Relaxed structures: Cmcm ZrGe2(010) on Fm-3m Pd(110)

3 cells of ZrGe2(010) on 4 of Pd(110), with [100] along [001]; the film is strained by +2.3% and −2.3% in the plane and +0.1% along its normal. The learned potential PET-MAD placed the film on the substrate, for up to three pairs of terminations. DFT then relaxed up to 6 Å on each side of the interface, with the rest of the substrate held and the rest of the film rigid, and the same atoms of each slab alone.

The interface (24 Ge, 36 Pd and 12 Zr atoms), relaxed in r2SCAN+rVV10:
72
Lattice="0 3.8972 0 -11.023 0 0 0 0 40.32" pbc="T T F"
Pd -11.015 0 7.43
Pd -8.26 0 7.43
Pd -5.504 0 7.43
Pd -2.748 0 7.43
Pd -9.638 1.949 8.7
Pd -6.882 1.949 8.7
Pd -4.127 1.949 8.7
Pd -1.371 1.949 8.7
Pd -11.017 0.002 10.112
Pd -8.261 0.002 10.112
Pd -5.505 0.002 10.112
Pd -2.749 0.002 10.112
Pd -9.644 1.95 11.484
Pd -6.888 1.95 11.484
Pd -4.133 1.95 11.484
Pd -1.377 1.95 11.484
Pd -8.267 0 12.832
Pd -5.512 0 12.832
Pd -2.756 0 12.832
Pd 0 0 12.832
Pd -9.619 1.949 14.215
Pd -4.159 1.949 14.216
Pd -1.377 1.949 14.165
Pd -6.888 1.949 14.253
Pd -10.995 0 15.528
Pd -2.78 0 15.528
Pd -8.247 0 15.667
Pd -5.528 0 15.667
Pd -1.375 1.949 16.85
Pd -9.637 1.949 17.028
Pd -4.137 1.949 17.028
Pd -6.887 1.949 17.155
Pd -2.692 0 18.204
Pd -0.059 0 18.204
Pd -8.333 0 18.463
Pd -5.44 0 18.463
Zr -10.397 1.949 19.916
Zr -6.887 1.949 19.937
Zr -3.377 1.949 19.916
Ge -1.375 0 20.384
Ge -8.666 0 20.869
Ge -5.107 0 20.869
Ge -10.633 0.001 22.348
Ge -3.141 0.001 22.348
Ge -6.887 0.001 22.586
Zr -8.75 1.949 23.22
Zr -5.023 1.949 23.22
Zr -1.375 1.949 23.189
Ge -8.724 0.001 25.377
Ge -5.05 0.001 25.377
Ge -1.375 0.001 25.377
Ge -10.561 1.949 25.407
Ge -6.887 1.949 25.407
Ge -3.212 1.949 25.407
Zr -10.561 0.001 27.575
Zr -6.887 0.001 27.575
Zr -3.213 0.001 27.575
Ge -8.724 1.949 28.294
Ge -5.05 1.949 28.294
Ge -1.375 1.949 28.294
Ge -10.561 1.944 30.156
Ge -6.887 1.944 30.156
Ge -3.213 1.944 30.156
Zr -8.724 3.893 30.634
Zr -5.05 3.893 30.634
Zr -1.376 3.893 30.634
Ge -8.722 1.954 32.907
Ge -5.047 1.954 32.907
Ge -1.373 1.954 32.907
Ge -10.561 3.897 32.965
Ge -6.887 3.897 32.965
Ge -3.213 3.897 32.965

The strained slab of Cmcm ZrGe2(010) alone (24 Ge and 12 Zr atoms), relaxed in r2SCAN+rVV10:
36
Lattice="0 3.8972 0 -11.023 0 0 0 0 25.92" pbc="T T F"
Ge -8.723 0.006 6.556
Ge -5.049 0.006 6.556
Ge -1.375 0.006 6.556
Zr -10.56 1.954 6.639
Zr -6.886 1.954 6.639
Zr -3.212 1.954 6.639
Ge -10.559 0.006 8.697
Ge -6.885 0.006 8.697
Ge -3.211 0.006 8.697
Zr -8.722 1.955 9.542
Zr -5.048 1.955 9.542
Zr -1.374 1.955 9.542
Ge -8.722 0.007 11.7
Ge -5.048 0.007 11.7
Ge -1.373 0.007 11.7
Ge -10.559 1.955 11.73
Ge -6.885 1.955 11.73
Ge -3.211 1.955 11.73
Zr -10.56 0.007 13.898
Zr -6.885 0.007 13.898
Zr -3.211 0.007 13.898
Ge -8.723 1.955 14.617
Ge -5.048 1.955 14.617
Ge -1.374 1.955 14.617
Ge -10.56 1.949 16.479
Ge -6.885 1.949 16.479
Ge -3.211 1.949 16.479
Zr -8.723 0.002 16.957
Zr -5.048 0.002 16.957
Zr -1.374 0.002 16.957
Ge -8.72 1.959 19.23
Ge -5.046 1.959 19.23
Ge -1.371 1.959 19.23
Ge -10.56 0.005 19.288
Ge -6.885 0.005 19.288
Ge -3.211 0.005 19.288

The interface (24 Ge, 36 Pd and 12 Zr atoms), relaxed in r2SCAN+rVV10:
72
Lattice="0 3.8972 0 -11.023 0 0 0 0 40.32" pbc="T T F"
Pd -11.015 0 7.148
Pd -8.26 0 7.148
Pd -5.504 0 7.148
Pd -2.748 0 7.148
Pd -9.638 1.949 8.417
Pd -6.882 1.949 8.417
Pd -4.127 1.949 8.417
Pd -1.371 1.949 8.417
Pd -11.017 0.002 9.829
Pd -8.261 0.002 9.829
Pd -5.505 0.002 9.829
Pd -2.749 0.002 9.829
Pd -9.644 1.95 11.201
Pd -6.888 1.95 11.201
Pd -4.133 1.95 11.201
Pd -1.377 1.95 11.201
Pd -8.267 0 12.549
Pd -5.512 0 12.549
Pd -2.756 0 12.549
Pd 0 0 12.549
Pd -6.891 1.948 13.924
Pd -4.125 1.948 13.923
Pd -9.649 1.948 13.959
Pd -1.366 1.948 13.96
Pd -8.286 3.897 15.304
Pd -5.504 3.897 15.263
Pd -2.722 3.897 15.304
Pd -11.015 3.897 15.367
Pd -4.117 1.948 16.648
Pd -6.886 1.948 16.651
Pd -9.643 1.948 16.772
Pd -1.36 1.948 16.772
Pd -5.499 3.896 18.03
Pd -8.258 3.896 18.102
Pd -2.744 3.896 18.103
Pd -11.013 3.896 18.187
Ge -7.135 1.948 19.176
Ge -3.874 1.948 19.173
Ge -11.014 1.947 19.675
Zr -9.191 3.896 20.611
Zr -1.814 3.896 20.61
Zr -5.504 3.896 20.656
Ge -9.165 1.947 22.75
Ge -5.503 1.947 22.765
Ge -1.84 1.947 22.75
Ge -11.014 3.895 22.777
Ge -7.348 3.896 22.774
Ge -3.657 3.896 22.774
Zr -11.014 1.947 24.977
Zr -7.34 1.947 24.977
Zr -3.665 1.947 24.977
Ge -9.177 3.895 25.696
Ge -5.503 3.895 25.696
Ge -1.828 3.895 25.696
Ge -11.014 3.895 27.461
Ge -7.34 3.895 27.461
Ge -3.665 3.895 27.461
Zr -9.177 1.947 28.181
Zr -5.502 1.947 28.181
Zr -1.828 1.947 28.181
Ge -11.012 1.948 30.405
Ge -7.338 1.948 30.405
Ge -3.663 1.948 30.405
Ge -9.176 3.895 30.351
Ge -5.502 3.895 30.351
Ge -1.827 3.895 30.351
Zr -11.017 3.895 32.528
Zr -7.343 3.895 32.528
Zr -3.668 3.895 32.528
Ge -9.179 1.946 33.236
Ge -5.504 1.946 33.236
Ge -1.83 1.946 33.236

The strained slab of Cmcm ZrGe2(010) alone (24 Ge and 12 Zr atoms), relaxed in r2SCAN+rVV10:
36
Lattice="0 3.8972 0 -11.023 0 0 0 0 26.88" pbc="T T F"
Ge -11.01 1.946 6.89
Ge -7.337 1.946 6.886
Ge -3.661 1.946 6.887
Zr -9.173 3.894 7.516
Zr -5.499 3.894 7.516
Zr -1.825 3.894 7.516
Ge -9.173 1.946 9.684
Ge -5.498 1.946 9.682
Ge -1.823 1.946 9.684
Ge -11.009 3.895 9.707
Ge -7.335 3.895 9.706
Ge -3.661 3.895 9.707
Zr -11.01 1.946 11.888
Zr -7.336 1.946 11.888
Zr -3.661 1.946 11.888
Ge -9.173 3.894 12.607
Ge -5.499 3.894 12.607
Ge -1.824 3.894 12.607
Ge -11.01 3.894 14.372
Ge -7.336 3.894 14.372
Ge -3.661 3.894 14.372
Zr -9.172 1.946 15.092
Zr -5.498 1.946 15.092
Zr -1.824 1.946 15.092
Ge -11.008 1.946 17.316
Ge -7.333 1.946 17.316
Ge -3.659 1.946 17.316
Ge -9.172 3.894 17.262
Ge -5.497 3.894 17.262
Ge -1.823 3.894 17.262
Zr -11.013 3.894 19.44
Zr -7.339 3.894 19.44
Zr -3.664 3.894 19.44
Ge -9.175 1.945 20.147
Ge -5.5 1.945 20.147
Ge -1.826 1.945 20.147

The interface (24 Ge, 36 Pd and 12 Zr atoms), relaxed in r2SCAN+rVV10:
72
Lattice="0 3.8972 0 -11.023 0 0 0 0 40.32" pbc="T T F"
Pd -11.015 0 7.427
Pd -8.26 0 7.427
Pd -5.504 0 7.427
Pd -2.748 0 7.427
Pd -9.638 1.949 8.697
Pd -6.882 1.949 8.697
Pd -4.127 1.949 8.697
Pd -1.371 1.949 8.697
Pd -11.017 0.002 10.109
Pd -8.261 0.002 10.109
Pd -5.505 0.002 10.109
Pd -2.749 0.002 10.109
Pd -9.644 1.95 11.481
Pd -6.888 1.95 11.481
Pd -4.133 1.95 11.481
Pd -1.377 1.95 11.481
Pd -8.267 0 12.829
Pd -5.512 0 12.829
Pd -2.756 0 12.829
Pd 0 0 12.829
Pd -6.891 1.948 14.137
Pd -9.681 1.948 14.227
Pd -4.1 1.948 14.228
Pd -1.379 1.948 14.291
Pd -8.309 3.897 15.516
Pd -5.474 3.897 15.518
Pd -2.725 3.897 15.688
Pd -0.035 3.897 15.688
Pd -6.892 1.948 16.765
Pd -9.688 1.948 17.011
Pd -4.098 1.948 17.012
Pd -1.381 1.947 17.199
Pd -8.212 0 18.215
Pd -5.575 0 18.218
Pd -10.903 3.896 18.617
Pd -2.883 3.896 18.616
Ge -6.896 1.948 19.262
Ge -10.576 1.946 20.182
Ge -3.215 1.946 20.181
Ge -8.796 3.894 20.493
Ge -4.996 3.894 20.498
Ge -1.383 3.894 20.538
Zr -8.771 1.945 22.531
Zr -5.011 1.945 22.535
Zr -1.38 1.945 22.574
Ge -6.891 3.894 23.133
Ge -10.569 3.894 23.243
Ge -3.213 3.894 23.244
Ge -8.729 3.894 25.006
Ge -5.054 3.894 25.006
Ge -1.38 3.894 25.006
Zr -10.565 1.946 25.726
Zr -6.891 1.946 25.726
Zr -3.217 1.946 25.726
Ge -8.728 1.945 27.924
Ge -5.054 1.945 27.924
Ge -1.38 1.945 27.924
Ge -10.566 3.894 27.895
Ge -6.891 3.894 27.895
Ge -3.217 3.894 27.895
Zr -8.73 3.89 30.058
Zr -5.055 3.89 30.058
Zr -1.381 3.89 30.058
Ge -10.568 1.943 30.874
Ge -6.893 1.943 30.874
Ge -3.219 1.943 30.874
Zr -10.57 3.89 32.88
Zr -6.896 3.89 32.88
Zr -3.221 3.89 32.88
Ge -8.73 1.94 32.991
Ge -5.056 1.94 32.991
Ge -1.382 1.94 32.991

The strained slab of Cmcm ZrGe2(010) alone (24 Ge and 12 Zr atoms), relaxed in r2SCAN+rVV10:
36
Lattice="0 3.8972 0 -11.023 0 0 0 0 25.92" pbc="T T F"
Ge -8.731 0 6.526
Ge -5.054 0 6.527
Ge -1.381 0 6.536
Ge -10.568 1.949 6.609
Ge -6.892 1.949 6.614
Ge -3.217 1.949 6.609
Zr -8.73 1.947 8.962
Zr -5.055 1.947 8.962
Zr -1.381 1.947 8.963
Ge -10.566 3.895 9.431
Ge -6.892 3.895 9.431
Ge -3.218 3.895 9.431
Ge -8.729 3.896 11.301
Ge -5.055 3.896 11.301
Ge -1.381 3.896 11.301
Zr -10.566 1.947 12.021
Zr -6.892 1.947 12.021
Zr -3.218 1.947 12.021
Ge -8.729 1.947 14.22
Ge -5.055 1.947 14.22
Ge -1.381 1.947 14.22
Ge -10.566 3.896 14.19
Ge -6.892 3.896 14.19
Ge -3.218 3.896 14.19
Zr -8.73 3.892 16.354
Zr -5.056 3.892 16.354
Zr -1.382 3.892 16.354
Ge -10.569 1.945 17.169
Ge -6.894 1.945 17.169
Ge -3.22 1.945 17.169
Zr -10.571 3.892 19.176
Zr -6.896 3.892 19.176
Zr -3.222 3.892 19.176
Ge -8.731 1.942 19.287
Ge -5.057 1.942 19.287
Ge -1.383 1.942 19.287
